Relaxed point defects in ZnIn2GeN4 (Pmn21)

Each is one defect in a periodic cell, named by the atoms that it adds and removes. Nearby atoms may have rearranged, and its site needn't be the most stable one. Unless it was free, the lattice is the bulk crystal's, which may come from another functional.

One interstitial N atom (Ge8In16N33Zn8, charge -1), loosely relaxed in r2SCAN:
65
Lattice="6.7436 5.8126 -5.4572 6.7436 -5.8126 -5.4572 -6.7436 5.8126 -5.4572" pbc="T T T"
Ge 6.707 4.859 -13.66
N 5.08 4.088 -13.166
N 8.265 3.965 -13.044
N 3.324 6.788 -12.781
N 5.575 2.126 -10.965
In 5.095 4.171 -10.989
Zn 6.969 0.823 -10.935
Ge 3.092 0.928 -10.86
Ge 10.145 0.983 -10.921
In 1.746 3.882 -10.863
In 8.366 3.921 -10.876
Zn -0.063 6.717 -10.85
Ge 3.322 6.837 -10.916
In 1.637 9.712 -10.917
N 1.54 1.808 -10.3
N 8.617 1.861 -10.326
N 1.734 7.662 -10.345
N 3.364 5.121 -10.2
N 4.318 2.077 -10.118
N 0.006 4.835 -10.089
N -0.026 10.688 -10.065
N 6.77 5.014 -9.995
Zn 10.048 -0.866 -8.205
In -1.699 1.893 -8.156
In 8.364 1.895 -8.191
Ge 0.023 4.802 -8.227
Zn 3.395 4.886 -8.166
In 1.684 7.706 -8.19
Ge 6.718 -0.973 -8.15
Zn 3.333 -0.917 -8.125
In 1.662 1.85 -8.143
In 4.997 1.904 -8.132
Ge 6.715 4.861 -8.143
In -1.643 7.706 -7.813
N 5.134 -1.843 -7.602
N 8.308 -1.827 -7.579
N 1.597 3.928 -7.631
N -1.579 3.98 -7.616
N 8.294 3.968 -7.61
N 6.689 0.773 -7.474
N 5.16 3.973 -7.533
N 0.108 6.488 -7.531
N -0.031 0.762 -7.449
N -3.469 6.703 -7.259
N 3.385 6.757 -7.333
N 3.339 0.91 -7.23
In 1.688 3.932 -5.472
In -1.732 4.002 -5.46
Zn 6.614 -4.911 -5.45
In 5.023 -1.892 -5.438
Zn 0.004 1.001 -5.422
Ge 3.367 0.966 -5.36
In 5.014 3.854 -5.342
N 4.936 -3.957 -4.852
N -1.832 1.908 -4.908
N 1.786 1.881 -4.849
N 3.344 5.065 -4.779
N 3.337 -0.789 -4.728
N 4.929 1.804 -4.701
N -3.454 5.017 -4.709
N -0.007 4.854 -4.566
In -1.687 1.903 -2.752
Zn 3.349 -0.916 -2.71
In 1.648 1.906 -2.704
N -0.037 0.785 -2.009

One interstitial N atom (Ge8In16N33Zn8, charge -3), loosely relaxed in r2SCAN:
65
Lattice="6.7436 5.8126 -5.4572 6.7436 -5.8126 -5.4572 -6.7436 5.8126 -5.4572" pbc="T T T"
N 6.742 4.939 -15.487
Ge 6.742 4.798 -13.607
Zn 3.352 4.884 -13.605
N 5.154 3.891 -13.098
N 8.33 3.891 -13.099
N 3.415 6.75 -12.8
Ge 3.536 0.922 -10.972
Ge 9.948 0.924 -10.972
Zn 6.741 0.848 -10.946
In 5.02 3.907 -10.931
In 8.463 3.907 -10.932
Ge 3.388 6.79 -10.927
In 1.723 9.856 -10.907
Zn 0.002 1.099 -10.772
In 1.552 3.907 -10.79
N 2.04 1.779 -10.463
N 5.06 1.834 -10.355
N 8.421 1.834 -10.356
N 1.853 7.771 -10.409
N 3.341 5.043 -10.244
N -0.004 5.325 -10.11
N 6.742 4.82 -10.044
N 0 2.904 -9.403
In -1.599 1.893 -8.295
In 1.597 1.893 -8.294
Ge -0.001 4.624 -8.331
In -1.601 7.604 -8.268
In 1.598 7.604 -8.267
Ge 6.742 -0.979 -8.156
In 5.026 1.894 -8.195
In 8.458 1.894 -8.197
Ge 6.742 4.84 -8.176
Zn -3.35 4.864 -8.2
Zn 3.347 4.864 -8.2
Zn 3.389 -0.93 -8.148
N 6.742 0.801 -7.558
N 5.162 3.978 -7.612
N 8.322 3.977 -7.611
N 5.177 -1.844 -7.55
N 8.307 -1.845 -7.549
N -1.666 3.969 -7.534
N 1.663 3.968 -7.533
N -0.002 6.44 -7.487
N -0.002 0.659 -7.391
N -3.296 6.706 -7.391
N 3.294 6.706 -7.391
N 3.325 0.937 -7.343
Zn 6.742 1.166 -5.564
Ge 3.352 0.978 -5.47
In 5.016 4.045 -5.451
Zn -0.002 0.872 -5.402
In -1.672 3.849 -5.433
In 1.669 3.85 -5.433
In 5.187 -1.905 -5.333
N 4.699 -4.031 -5.004
N 4.887 1.959 -4.952
N 3.398 -0.769 -4.788
N -1.777 1.792 -4.806
N 1.774 1.792 -4.807
N -3.288 5.032 -4.729
N 3.285 5.035 -4.728
N -0.002 4.834 -4.565
In -1.705 1.877 -2.62
In 1.703 1.877 -2.62
N -0.001 0.751 -1.977

One interstitial N atom (Ge8In16N33Zn8, charge +2, atomic moments summing to 0.7 μB), loosely relaxed in r2SCAN:
65
Lattice="6.7436 5.8126 -5.4572 6.7436 -5.8126 -5.4572 -6.7436 5.8126 -5.4572" pbc="T T T"
Ge 6.746 4.842 -13.653
N 5.122 3.98 -13.125
N 8.292 3.955 -13.053
N 3.343 6.74 -12.765
In 5.069 4.382 -11.067
Zn 7.137 0.726 -11.014
Ge 3.015 0.826 -10.963
Ge 10.147 0.98 -10.915
In 1.664 3.931 -10.912
In 8.414 3.924 -10.897
Ge 3.314 6.831 -10.902
In 1.613 9.677 -10.917
Zn -0.006 6.683 -10.845
N 5.545 2.072 -10.69
N 1.652 1.85 -10.312
N 8.587 1.854 -10.331
N 1.737 7.646 -10.319
N 10.072 -0.744 -10.204
N 3.318 5.081 -10.192
N -0.019 10.705 -10.051
N 4.603 1.713 -10.039
N -0.029 4.851 -10.048
N 6.757 4.929 -10.02
Ge 6.708 -0.987 -8.178
Zn 10.032 -0.898 -8.197
In -1.702 1.879 -8.16
In 8.403 1.879 -8.181
Ge -0.027 4.796 -8.189
Zn 3.34 4.884 -8.154
In 1.674 7.702 -8.171
Zn 3.338 -0.936 -8.14
In 1.633 1.867 -8.139
Ge 6.713 4.84 -8.148
In -1.69 7.675 -8.134
In 5.06 1.892 -7.768
N 5.127 -1.843 -7.619
N 8.292 -1.844 -7.609
N 1.558 3.946 -7.609
N -1.614 3.963 -7.604
N 5.127 3.985 -7.568
N 8.29 3.955 -7.609
N 6.753 0.733 -7.454
N 0.003 6.534 -7.498
N -0.039 0.738 -7.446
N 3.303 0.893 -7.261
N -3.424 6.739 -7.3
N 3.357 6.735 -7.321
In 5.014 -1.887 -5.451
In -1.729 3.938 -5.453
In 1.694 3.89 -5.451
Zn 6.635 -4.891 -5.443
Ge 3.318 0.941 -5.389
Zn 0.009 0.994 -5.421
In 5.006 3.951 -5.37
N 4.944 -3.958 -4.864
N 4.919 1.832 -4.868
N -1.827 1.855 -4.882
N 1.76 1.846 -4.848
N 3.34 -0.783 -4.715
N -3.449 5.009 -4.732
N -0.018 4.871 -4.599
Zn 3.343 -0.949 -2.71
In -1.704 1.884 -2.721
In 1.617 1.896 -2.708
N -0.034 0.755 -2.004

One interstitial N atom (Ge8In16N33Zn8, charge -2, atomic moments summing to 0.8 μB), relaxed in r2SCAN:
65
Lattice="6.7436 5.8126 -5.4572 6.7436 -5.8126 -5.4572 -6.7436 5.8126 -5.4572" pbc="T T T"
N 6.742 4.923 -15.505
Ge 6.742 4.827 -13.63
Zn 3.359 4.89 -13.608
N 5.162 3.924 -13.092
N 8.321 3.923 -13.092
N 3.404 6.753 -12.795
Ge 3.51 0.908 -10.957
Ge 9.974 0.909 -10.957
Zn 6.742 0.857 -10.925
In 5.027 3.905 -10.926
In 8.457 3.905 -10.926
Ge 3.378 6.781 -10.924
In 1.717 9.822 -10.912
Zn -0.002 1.05 -10.828
In 1.602 3.892 -10.822
N 1.995 1.754 -10.44
N 5.037 1.828 -10.353
N 8.447 1.828 -10.354
N 1.822 7.73 -10.39
N 3.344 5.036 -10.236
N 6.742 4.836 -10.058
N -0.002 5.264 -10.069
N -0.001 3.025 -9.486
In -1.632 1.92 -8.287
In 1.629 1.92 -8.287
Ge -0.002 4.685 -8.254
Ge 6.742 -0.986 -8.157
Zn 3.382 -0.922 -8.15
In 5.035 1.889 -8.196
In 8.448 1.889 -8.197
Ge 6.742 4.836 -8.187
Zn -3.352 4.874 -8.19
Zn 3.349 4.873 -8.19
In -1.616 7.636 -8.235
In 1.612 7.636 -8.235
N 5.174 -1.852 -7.557
N 8.311 -1.851 -7.557
N 5.162 3.973 -7.618
N 8.322 3.972 -7.618
N -0.002 0.725 -7.456
N 6.742 0.785 -7.544
N -1.652 3.974 -7.528
N 1.649 3.974 -7.527
N -0.002 6.477 -7.473
N -3.307 6.715 -7.374
N 3.304 6.715 -7.374
N 3.336 0.94 -7.337
Zn 6.741 1.128 -5.562
Ge 3.362 0.968 -5.466
In 5.024 4.009 -5.455
In 5.139 -1.92 -5.365
Zn -0.002 0.882 -5.437
In -1.674 3.849 -5.421
In 1.671 3.849 -5.42
N 4.745 -4.058 -4.982
N 4.917 1.918 -4.932
N 3.395 -0.776 -4.779
N -1.784 1.787 -4.822
N 1.78 1.786 -4.823
N -3.303 5.015 -4.73
N 3.301 5.016 -4.73
N -0.002 4.835 -4.563
In -1.702 1.87 -2.644
In 1.7 1.87 -2.645
N -0.001 0.748 -1.997

One interstitial Zn atom (Ge8In16N32Zn9, charge +2), loosely relaxed in r2SCAN:
65
Lattice="6.7436 5.8126 -5.4572 6.7436 -5.8126 -5.4572 -6.7436 5.8126 -5.4572" pbc="T T T"
Ge 6.725 4.866 -13.626
N 5.164 3.96 -13.058
N 8.33 4.094 -12.996
N 3.369 6.729 -12.828
In 1.684 3.733 -11.071
Ge 3.459 6.806 -10.988
Zn 0.005 0.869 -10.908
Ge 3.375 0.925 -10.925
Zn 6.742 0.901 -10.927
Ge 10.128 0.969 -10.92
In 5.058 3.889 -10.903
In 1.685 9.702 -10.895
In 8.449 3.983 -10.831
N 4.953 1.813 -10.365
N 8.536 1.858 -10.399
N 1.795 1.77 -10.335
N 3.327 5.039 -10.257
N 1.83 7.586 -10.267
N 0.035 4.824 -10.037
N 6.716 4.88 -10.032
N 0.008 10.661 -10.034
Zn 1.694 5.767 -9.334
Ge 6.747 -1.002 -8.226
Zn 3.391 -0.887 -8.183
Zn 10.124 -0.943 -8.199
In 5.078 1.846 -8.211
In -1.684 1.857 -8.229
In 1.682 1.878 -8.182
In 8.414 1.861 -8.225
Ge 6.755 4.813 -8.165
In -1.681 7.689 -8.178
Ge -0.139 4.747 -8.106
Zn 3.544 4.83 -8.055
In 1.687 7.897 -7.963
N 8.33 -1.894 -7.71
N 1.56 3.993 -7.651
N 5.168 -1.863 -7.644
N -1.673 3.91 -7.575
N 5.21 3.905 -7.581
N 8.324 3.924 -7.603
N 6.757 0.722 -7.511
N -0.014 0.784 -7.495
N 0.023 6.542 -7.542
N 3.385 0.944 -7.334
N -3.37 6.73 -7.333
N 3.365 6.73 -7.348
In 5.034 -1.892 -5.493
Zn 0.018 0.903 -5.469
Zn 6.623 0.928 -5.532
Ge 3.377 0.976 -5.472
In 1.706 3.925 -5.458
In -1.707 3.901 -5.409
In 5.057 3.909 -5.418
N 4.967 -3.967 -4.923
N -1.749 1.821 -4.891
N 1.793 1.838 -4.931
N 4.946 1.84 -4.877
N -3.384 5.014 -4.753
N 3.379 5.055 -4.772
N 3.411 -0.743 -4.737
N 0.002 4.875 -4.633
In 1.676 1.816 -2.786
Zn 3.34 -0.928 -2.705
In -1.655 1.86 -2.729
N 0.005 0.73 -2.019

One interstitial Ge atom (Ge9In16N32Zn8, charge +4), loosely relaxed in r2SCAN:
65
Lattice="6.7436 5.8126 -5.4572 6.7436 -5.8126 -5.4572 -6.7436 5.8126 -5.4572" pbc="T T T"
Ge 6.717 4.736 -13.608
Zn 3.356 4.944 -13.604
N 5.122 3.967 -13.073
N 8.311 3.964 -13.075
N 3.302 6.75 -12.707
Zn 6.758 0.944 -10.853
Ge 10.132 0.975 -10.861
In 1.637 3.945 -10.876
In 4.992 3.927 -10.925
In 8.456 3.93 -10.913
Ge 3.439 0.994 -10.813
Zn -0.044 6.716 -10.847
Ge 3.334 6.741 -10.843
In 1.726 9.536 -10.782
N 1.661 1.795 -10.276
N 4.946 1.878 -10.289
N 8.579 1.877 -10.291
N 3.307 -0.751 -10.194
N 10.147 -0.736 -10.163
N 3.341 5.012 -10.179
N 1.756 7.56 -10.22
N 6.718 4.85 -10.147
N -0.007 10.684 -10.101
N 6.73 -0.881 -9.989
Ge -0.084 0.959 -9.995
N -0.036 4.883 -10.001
Ge 6.638 4.802 -8.294
Zn 3.351 -0.914 -8.151
Zn -3.346 4.912 -8.191
Zn 3.354 4.937 -8.161
In -1.721 7.684 -8.153
Ge 6.724 -0.918 -8.126
N -0.043 0.824 -8.055
In 5.073 1.887 -8.134
In 8.384 1.916 -8.139
Ge -0.036 4.875 -8.143
In 1.65 7.65 -8.066
In -1.823 2.019 -7.938
In 1.746 2.002 -7.945
N 5.142 -1.806 -7.583
N 8.311 -1.771 -7.565
N 5.106 3.975 -7.638
N 1.562 4.057 -7.578
N -1.62 4.056 -7.521
N 8.271 4.063 -7.54
N 6.732 0.801 -7.413
N -0.064 6.592 -7.414
N 3.385 0.908 -7.311
N -3.514 6.797 -7.252
N 3.393 6.765 -7.259
Zn -5.324 6 -6.558
In 4.997 3.916 -5.493
In 5.042 -1.841 -5.436
Ge 3.382 0.975 -5.45
In -1.694 3.978 -5.36
In 1.683 4.065 -5.438
Zn -0.036 0.972 -5.166
N 1.764 1.901 -5.034
N -1.825 1.857 -4.875
N 5.008 -3.954 -4.765
N 4.92 1.87 -4.845
N 3.353 -0.742 -4.728
In 1.673 2.11 -2.906
In -1.71 1.946 -2.67
N 0.014 0.784 -2.266

One interstitial Ge atom (Ge9In16N32Zn8, charge +2), loosely relaxed in r2SCAN:
65
Lattice="6.7436 5.8126 -5.4572 6.7436 -5.8126 -5.4572 -6.7436 5.8126 -5.4572" pbc="T T T"
Ge 6.761 4.805 -13.606
N 5.18 3.933 -13.04
N 8.343 3.983 -12.975
N 3.502 6.699 -13.028
Ge 3.572 6.839 -11.219
In 1.686 3.773 -11.003
Zn 0.024 0.872 -10.922
Ge 3.346 0.949 -10.912
In 5.034 3.93 -10.894
N 1.828 7.594 -10.922
In 1.702 9.74 -10.913
Ge 10.226 0.968 -10.816
In 8.462 4.032 -10.767
Zn 6.622 0.874 -10.721
N 8.57 1.867 -10.395
N 1.775 1.796 -10.308
N 4.877 1.879 -10.325
N 3.253 5.18 -10.272
N 6.69 4.904 -10.036
N 0.125 4.999 -10.015
N 0.027 10.662 -10.02
Ge 1.693 6.292 -9.56
In -1.535 1.883 -8.259
Ge 6.737 -1.03 -8.215
Zn 10.145 -1.006 -8.209
Zn 3.378 -0.948 -8.159
In 1.698 1.855 -8.151
In 5.015 1.893 -8.203
Ge 6.731 4.837 -8.17
In -1.708 7.676 -8.154
In 8.44 1.877 -8.148
Ge -0.041 4.814 -8.069
Zn -3.373 4.9 -8.145
Zn 3.419 4.87 -8.038
N 5.169 -1.871 -7.61
N 8.329 -1.877 -7.65
N 6.71 0.733 -7.636
N -1.607 3.924 -7.636
N 5.165 3.947 -7.599
N 1.58 3.95 -7.612
N 8.32 3.974 -7.643
N 0.041 0.721 -7.464
In 1.572 7.695 -7.429
N 3.385 0.902 -7.307
N -0.188 6.489 -7.275
N -3.413 6.74 -7.314
N 3.447 6.711 -7.213
Zn 6.47 0.968 -5.718
In 5.07 -1.856 -5.463
Zn 0.033 0.925 -5.455
In -1.695 3.94 -5.472
Ge 3.367 0.989 -5.449
In 1.727 3.929 -5.444
In 5.077 3.935 -5.434
N 5.058 -3.924 -4.907
N 1.796 1.845 -4.896
N -1.749 1.861 -4.927
N 4.936 1.867 -4.864
N 3.443 -0.723 -4.713
N -3.367 5.034 -4.74
N 3.405 5.032 -4.742
N 0.011 4.816 -4.603
In 1.648 1.841 -2.753
In -1.706 1.868 -2.739
N -0.025 0.75 -2.029

One interstitial Ge atom (Ge9In16N32Zn8, charge +3, atomic moments summing to 0.8 μB), loosely relaxed in r2SCAN:
65
Lattice="6.7436 5.8126 -5.4572 6.7436 -5.8126 -5.4572 -6.7436 5.8126 -5.4572" pbc="T T T"
Ge 6.737 4.838 -13.608
N 5.162 3.958 -13.032
N 8.337 4.048 -12.979
N 3.429 6.738 -12.963
Ge 3.542 6.854 -11.152
In 1.684 3.711 -11.07
Zn 0.018 0.87 -10.91
Ge 3.357 0.933 -10.913
Ge 10.204 0.976 -10.861
In 5.05 3.911 -10.885
In 1.686 9.739 -10.886
Zn 6.658 0.888 -10.806
In 8.462 4.072 -10.78
N 1.839 7.581 -10.606
N 8.558 1.889 -10.453
N 1.786 1.776 -10.304
N 4.909 1.851 -10.345
N 3.242 5.138 -10.283
N 6.69 4.907 -10.02
N 0.15 4.96 -10.009
N 0.01 10.668 -10.017
Ge 1.705 6.074 -9.507
In -1.592 1.879 -8.252
Ge 6.747 -1.008 -8.227
Zn 10.134 -0.967 -8.206
Zn 3.387 -0.922 -8.17
In 5.037 1.875 -8.211
In 8.423 1.893 -8.233
Ge 6.731 4.831 -8.153
In -1.718 7.701 -8.167
In 1.694 1.852 -8.15
Ge -0.062 4.771 -8.057
Zn -3.383 4.897 -8.138
Zn 3.45 4.833 -8.007
N 8.333 -1.887 -7.698
N 5.18 -1.858 -7.623
N 6.745 0.743 -7.597
N -1.626 3.924 -7.614
N 5.171 3.93 -7.593
N 1.577 3.951 -7.602
N 8.317 3.95 -7.611
N 0.011 0.752 -7.472
In 1.608 7.793 -7.49
N -0.102 6.526 -7.411
N 3.393 0.914 -7.313
N -3.395 6.736 -7.315
N 3.425 6.725 -7.283
Zn 6.494 0.978 -5.68
In 5.055 -1.859 -5.482
Zn 0.027 0.925 -5.463
Ge 3.376 0.995 -5.457
In -1.7 3.929 -5.446
In 1.723 3.924 -5.425
In 5.068 3.935 -5.429
N 5.029 -3.925 -4.917
N 1.795 1.838 -4.91
N -1.741 1.85 -4.918
N 4.939 1.871 -4.866
N 3.398 5.058 -4.753
N 3.454 -0.716 -4.707
N -3.372 5.022 -4.741
N 0.007 4.854 -4.623
In 1.658 1.815 -2.773
In -1.674 1.875 -2.743
N -0.016 0.744 -2.015

One interstitial In atom (Ge8In17N32Zn8, charge +3), loosely relaxed in r2SCAN:
65
Lattice="6.7436 5.8126 -5.4572 6.7436 -5.8126 -5.4572 -6.7436 5.8126 -5.4572" pbc="T T T"
Zn 3.443 4.885 -13.652
Ge 6.742 4.799 -13.638
N 5.162 3.961 -13.052
N 8.337 3.968 -13.083
N 3.35 6.774 -12.718
In 1.51 6.061 -11.492
Zn -0.016 0.81 -10.89
Ge 3.423 0.888 -10.89
Zn 6.76 0.936 -10.921
Ge 10.119 0.954 -10.928
In 5.06 3.922 -10.912
In 8.434 3.955 -10.945
In 1.731 9.744 -10.895
Ge 3.741 6.916 -10.819
In 1.731 3.544 -10.719
N 8.547 1.864 -10.408
N 4.964 1.839 -10.344
N 3.341 5.097 -10.267
N 2.107 7.718 -10.281
N 10.101 -0.753 -10.197
N 1.8 1.593 -10.219
N 6.789 -0.901 -10.062
N 0.033 4.881 -10.128
N 6.742 4.852 -10.035
N 0.005 10.613 -10.042
In 8.458 2.038 -8.32
Ge 6.7 -1.016 -8.228
Zn 3.375 -0.925 -8.176
In -1.651 1.868 -8.199
In 5.013 1.951 -8.211
Ge 0.011 4.845 -8.201
Zn -3.374 4.921 -8.163
Zn 3.382 4.911 -8.192
Ge 6.752 4.858 -8.17
In 1.703 7.703 -8.165
In 1.658 1.794 -8.07
In -1.677 7.704 -8.106
N 1.59 3.936 -7.695
N -1.565 3.962 -7.667
N 5.152 -1.836 -7.589
N 5.16 3.994 -7.614
N 8.33 4.002 -7.587
N 8.317 -1.744 -7.46
N 6.733 0.762 -7.491
N 0.021 6.565 -7.51
N -0.04 0.706 -7.448
N 3.404 0.915 -7.266
N 3.393 6.732 -7.329
N -3.38 6.752 -7.291
Zn 5.87 0.703 -5.573
In 1.711 3.95 -5.501
In -1.623 3.964 -5.496
In 5.034 3.958 -5.461
In 4.987 -1.973 -5.439
Zn 0.081 0.866 -5.426
Ge 3.233 0.996 -5.402
N 4.966 -4.013 -4.884
N -1.508 1.924 -4.805
N 1.717 1.896 -4.846
N 4.732 1.948 -4.774
N 3.371 -0.747 -4.735
N -3.301 4.992 -4.744
In 1.687 1.921 -2.686
In -1.633 1.889 -2.639
N 0.038 0.765 -1.99

One interstitial In atom (Ge8In17N32Zn8, charge +1), loosely relaxed in r2SCAN:
65
Lattice="6.7436 5.8126 -5.4572 6.7436 -5.8126 -5.4572 -6.7436 5.8126 -5.4572" pbc="T T T"
Ge 6.782 4.839 -13.651
Zn 3.389 4.911 -13.627
N 5.189 3.983 -13.11
N 8.355 3.98 -13.055
N 3.333 6.727 -12.727
Zn 1.049 0.319 -11.151
Zn 6.678 0.862 -10.945
Ge 3.594 0.992 -10.915
Ge 9.92 1.046 -10.879
In 1.71 3.938 -10.908
In 5.078 3.914 -10.944
In 8.446 3.919 -10.881
Ge 3.38 6.714 -10.874
Zn -0.001 6.756 -10.901
In 1.805 9.487 -10.928
N 8.296 1.825 -10.39
N 2.073 1.856 -10.295
N 5.086 1.867 -10.307
N 1.8 7.531 -10.26
N 10.13 -0.679 -10.196
N 3.402 4.997 -10.195
N -0.029 4.909 -10.056
N 6.743 4.89 -10.09
N 0.117 10.581 -10.075
N 6.733 -0.943 -10.027
Ge 6.754 -0.966 -8.169
Zn 3.343 -0.888 -8.217
In 8.418 1.846 -8.238
In 1.685 1.911 -8.176
Ge -0.012 4.849 -8.182
Ge 6.758 4.787 -8.24
Zn 3.384 4.904 -8.17
In -1.658 7.719 -8.242
In -1.746 1.93 -8.058
In 5.083 1.899 -8.149
Zn -3.359 4.908 -8.141
In 1.67 7.698 -8.115
N 5.147 -1.832 -7.612
N 8.343 -1.825 -7.612
N 8.339 3.93 -7.618
N -1.576 4.005 -7.558
N 1.582 3.997 -7.633
N 5.173 3.984 -7.622
N -0.013 0.776 -7.527
N 6.743 0.755 -7.454
N -0.022 6.575 -7.504
N 3.373 0.945 -7.325
N -3.338 6.777 -7.323
N 3.393 6.755 -7.282
In 4.853 -1.466 -5.49
Zn 0.01 0.922 -5.468
Ge 3.303 1.116 -5.47
In 1.697 4.022 -5.473
In 5.065 4.023 -5.472
In 6.156 -3.808 -5.367
In -1.668 3.9 -5.413
N -1.792 1.814 -4.871
N 4.93 1.924 -4.933
N 1.729 1.965 -4.927
N -3.376 5.044 -4.799
N 3.209 -0.554 -4.677
N 4.227 -3.483 -4.588
In 1.727 1.937 -2.779
In -1.667 1.872 -2.737
N 0.095 0.705 -2.061

N in place of one Zn atom (Ge8In16N33Zn7, charge +1), loosely relaxed in r2SCAN:
64
Lattice="6.7436 5.8126 -5.4572 6.7436 -5.8126 -5.4572 -6.7436 5.8126 -5.4572" pbc="T T T"
Ge 6.741 4.939 -13.651
Zn 3.375 4.914 -13.636
N 5.193 4.004 -13.155
N 8.289 4.004 -13.158
N 3.393 6.747 -12.76
In 1.801 9.716 -10.985
Zn 6.744 0.898 -10.938
Ge 3.441 1.005 -10.909
Ge 10.048 1.006 -10.908
In 1.694 3.948 -10.894
In 5.048 3.94 -10.904
In 8.432 3.941 -10.907
Ge 3.392 6.8 -10.898
N 5.054 1.844 -10.395
N 8.436 1.847 -10.394
N -0.007 10.926 -10.449
N 2.062 1.995 -10.272
N 1.792 7.682 -10.345
N 3.385 -0.741 -10.208
N 10.098 -0.742 -10.21
N 3.383 5.08 -10.221
N -0.003 4.895 -10.049
N 6.741 4.919 -9.992
Ge 6.742 -0.98 -8.182
Zn 3.365 -0.9 -8.178
In 5.049 1.808 -8.226
In 8.436 1.81 -8.227
In -1.689 1.912 -8.225
In 1.687 1.912 -8.223
Ge -0.002 4.836 -8.18
Zn -3.334 4.882 -8.206
Zn 3.328 4.882 -8.205
In -1.668 7.7 -8.189
In 1.666 7.699 -8.19
Ge 6.738 4.654 -8.143
N 5.111 3.887 -7.66
N 8.368 3.89 -7.659
N 5.168 -1.848 -7.603
N 8.316 -1.849 -7.604
N -1.578 3.977 -7.594
N 1.573 3.976 -7.59
N 6.743 0.743 -7.479
N -0.002 0.817 -7.489
N -0.001 6.574 -7.51
N 3.348 0.932 -7.301
N -3.371 6.726 -7.332
N 3.368 6.727 -7.332
N 6.732 -5.333 -5.671
Zn 6.743 0.916 -5.457
In 4.936 3.896 -5.528
In 5.047 -1.871 -5.437
Zn -0.002 0.943 -5.424
Ge 3.349 0.984 -5.439
In -1.676 3.923 -5.439
In 1.671 3.919 -5.436
N 4.949 1.865 -4.886
N 4.705 -3.835 -4.824
N 3.356 -0.738 -4.765
N -1.764 1.847 -4.814
N 1.761 1.842 -4.812
N -0.002 4.878 -4.586
In -1.696 1.899 -2.641
In 1.694 1.899 -2.639
N -0.007 0.466 -1.567

N in place of one Zn atom (Ge8In16N33Zn7, charge +3), loosely relaxed in r2SCAN:
64
Lattice="6.7436 5.8126 -5.4572 6.7436 -5.8126 -5.4572 -6.7436 5.8126 -5.4572" pbc="T T T"
N 6.906 5.273 -15.801
Zn 3.374 4.922 -13.635
Ge 6.793 4.933 -13.57
N 5.221 4.004 -13.171
N 8.333 3.997 -13.119
N 3.366 6.739 -12.743
N 0.582 0.543 -11.076
Ge 3.456 0.855 -11.009
In 1.603 3.982 -10.959
Zn 6.694 0.907 -10.916
Ge 10.036 1.027 -10.894
In 5.065 3.965 -10.926
In 8.444 3.966 -10.879
Ge 3.358 6.751 -10.884
In 1.83 9.625 -10.947
N 1.451 1.451 -10.532
N 8.401 1.867 -10.383
N 4.835 1.894 -10.344
N 1.76 7.62 -10.307
N 10.093 -0.718 -10.197
N 3.335 4.988 -10.233
N -0.038 4.892 -10.053
N 6.744 4.932 -9.955
Ge 6.734 -0.969 -8.203
Zn 3.389 -0.898 -8.171
In 8.42 1.821 -8.216
In -1.729 1.89 -8.24
In 1.609 1.871 -8.18
In 5.049 1.88 -8.174
Ge -0.025 4.827 -8.185
Zn 3.348 4.884 -8.204
In -1.642 7.712 -8.241
Ge 6.781 4.704 -8.105
In 1.648 7.685 -8.148
N 1.577 3.943 -7.669
N 5.172 -1.835 -7.606
N 8.322 -1.846 -7.624
N 8.388 3.912 -7.619
N -1.585 3.952 -7.598
N 5.157 3.971 -7.609
N 6.724 0.753 -7.494
N -0.025 6.557 -7.479
N -0.048 0.81 -7.44
N 3.33 0.961 -7.352
N -3.342 6.734 -7.384
N 3.351 6.707 -7.316
Zn 6.707 0.927 -5.469
Ge 3.352 1.039 -5.47
In -1.641 3.844 -5.451
In 1.697 3.952 -5.475
In 5.022 4.049 -5.478
In 5.005 -1.864 -5.438
Zn -0.019 0.948 -5.389
N 4.746 -3.855 -4.859
N 1.755 1.879 -4.864
N 4.953 1.946 -4.934
N 3.356 -0.68 -4.775
N -1.804 1.789 -4.778
N -3.332 5.008 -4.762
N -0.005 4.885 -4.609
Zn 3.417 -0.94 -2.767
In 1.719 1.917 -2.717
In -1.748 1.925 -2.612
N 0.263 0.621 -1.488

N in place of one Zn atom (Ge8In16N33Zn7, charge -1), loosely relaxed in r2SCAN:
64
Lattice="6.7436 5.8126 -5.4572 6.7436 -5.8126 -5.4572 -6.7436 5.8126 -5.4572" pbc="T T T"
N 6.736 5.416 -15.301
Ge 6.739 4.91 -13.372
N 5.165 3.959 -13.086
N 8.314 3.959 -13.088
N 3.374 6.727 -12.791
Zn 6.743 0.851 -10.954
In 1.566 9.732 -11.01
Ge 3.428 0.958 -10.92
Ge 10.054 0.956 -10.919
In 1.693 3.922 -10.935
In 4.997 3.856 -10.881
In 8.483 3.856 -10.882
Ge 3.375 6.792 -10.924
N 5.051 1.762 -10.38
N 8.433 1.764 -10.379
N 1.774 7.656 -10.373
N -0.006 0.738 -10.251
N 2.113 2.006 -10.233
N 6.74 4.801 -10.154
N 3.364 5.067 -10.234
N -0.003 4.853 -10.066
Ge 6.74 4.804 -8.281
Ge 6.74 -1.015 -8.205
Zn 3.356 -0.921 -8.206
Zn 10.124 -0.92 -8.207
In 5.063 1.832 -8.217
In 8.418 1.834 -8.216
In -1.672 1.891 -8.186
In 1.666 1.89 -8.19
Ge -0.003 4.819 -8.194
Zn 3.344 4.879 -8.203
In -1.675 7.683 -8.219
In 1.67 7.683 -8.22
N 5.14 3.93 -7.716
N 8.341 3.93 -7.715
N 5.147 -1.863 -7.638
N 8.334 -1.863 -7.639
N -1.578 3.969 -7.602
N 1.572 3.968 -7.602
N 6.741 0.715 -7.498
N -0.002 6.559 -7.533
N -0.002 0.832 -7.324
N 3.364 0.914 -7.334
N -3.342 6.725 -7.334
N 3.337 6.725 -7.334
In 5.172 3.918 -5.553
In 5.044 -1.894 -5.476
Zn 6.74 0.887 -5.468
Ge 3.363 0.978 -5.468
In -1.735 3.9 -5.444
In 1.729 3.899 -5.445
Zn -0.002 0.931 -5.322
N -1.819 1.848 -4.855
N 1.814 1.847 -4.854
N 4.964 1.842 -4.916
N 4.631 -3.813 -4.775
N 3.373 -0.747 -4.778
N -3.463 5.014 -4.794
N 3.456 5.012 -4.795
N -0.003 4.817 -4.618
Zn 3.395 -0.932 -2.747
In -1.672 1.84 -2.669
In 1.666 1.84 -2.668
N -0.003 0.698 -2.221
